Relaxed crystal structures

BaNb2O6 (P-31m), no spin, relaxed in r2SCAN:
{"group": "P-31m", "cell": {"a": 5.352, "c": 5.665}, "sites": [["Ba", "1a", 0, 0, 0], ["Nb", "2d", "1/3", "2/3", 0.5], ["O", "6k", 0.3972, 0, 0.3017]]}

SrW2O6 (C2/m), relaxed in r2SCAN:
{"group": "C2/m", "cell": {"a": 5.076, "b": 8.836, "c": 5.642, "beta": 94.42}, "sites": [["Sr", "2a", 0, 0, 0], ["W", "4h", 0, 0.3558, 0.5], ["O", "4i", 0.3676, 0, 0.7287], ["O", "8j", 0.188, 0.1854, 0.3107]]}
